Relaxed point defects in NbMoN2 (Pmmn)

Each is one defect in a periodic cell, named by the atoms that it adds and removes. Nearby atoms may have rearranged, and its site needn't be the most stable one. Unless it was free, the lattice is the bulk crystal's, which may come from another functional.

One N vacancy (Mo16N31Nb16), relaxed in r2SCAN:
63
Lattice="-5.8716 5.5419 5.08 -5.8716 5.5419 -5.08 -5.8716 -5.5419 -5.08" pbc="T T T"
Mo -12.457 1.444 -7.183
Mo -9.562 1.444 -7.183
N -8.085 -2.783 -6.381
N -8.062 -0.016 -6.382
N -11.009 0.052 -6.395
N -13.939 2.765 -6.386
N -8.079 2.765 -6.386
Nb -9.546 -1.372 -5.509
Nb -6.608 -1.389 -5.502
Nb -12.449 4.087 -5.519
Nb -9.569 4.087 -5.519
Nb -15.407 4.154 -5.508
Nb -6.612 4.154 -5.508
Nb -11.009 1.448 -4.703
Nb -8.088 1.383 -4.684
N -6.605 -2.766 -3.79
N -9.538 -0.026 -3.788
N -6.624 0.007 -3.811
N -12.485 2.781 -3.786
N -9.533 2.781 -3.786
N -6.603 2.775 -3.798
N -15.409 5.512 -3.824
N -12.475 5.55 -3.777
N -9.544 5.55 -3.777
N -6.609 5.512 -3.824
Mo -5.138 -1.462 -2.955
Mo -8.071 -1.386 -2.98
Mo -13.954 4.152 -2.975
Mo -11.009 4.158 -2.981
Mo -8.065 4.152 -2.975
Mo -5.138 4.166 -2.98
Mo -12.473 1.385 -2.119
Mo -9.546 1.385 -2.119
Mo -6.604 1.368 -2.122
Mo -3.671 1.368 -2.122
Mo -12.473 6.927 -2.119
Mo -9.545 6.927 -2.119
N -11.009 0 -1.305
N -8.095 0.023 -1.32
N -5.138 -0.04 -1.321
N -2.18 0.023 -1.32
N -11.009 2.76 -1.296
N -8.062 2.759 -1.301
N -5.138 2.759 -1.307
N -11.009 5.548 -1.294
N -8.084 5.526 -1.302
N -11.009 8.304 -1.294
Nb -9.538 4.153 -0.422
Nb -6.601 4.17 -0.429
Nb -11.009 1.375 0.419
Nb -8.071 1.374 0.408
Nb -5.138 1.36 0.402
Nb -2.204 1.374 0.408
Nb -11.009 6.92 0.415
Nb -8.059 6.925 0.396
N -9.542 2.776 1.29
N -6.603 2.768 1.274
N -3.672 2.768 1.274
N -9.522 5.549 1.269
N -6.609 5.516 1.292
N -9.543 8.316 1.283
Mo -5.138 4.148 2.095
Mo -8.076 4.156 2.1
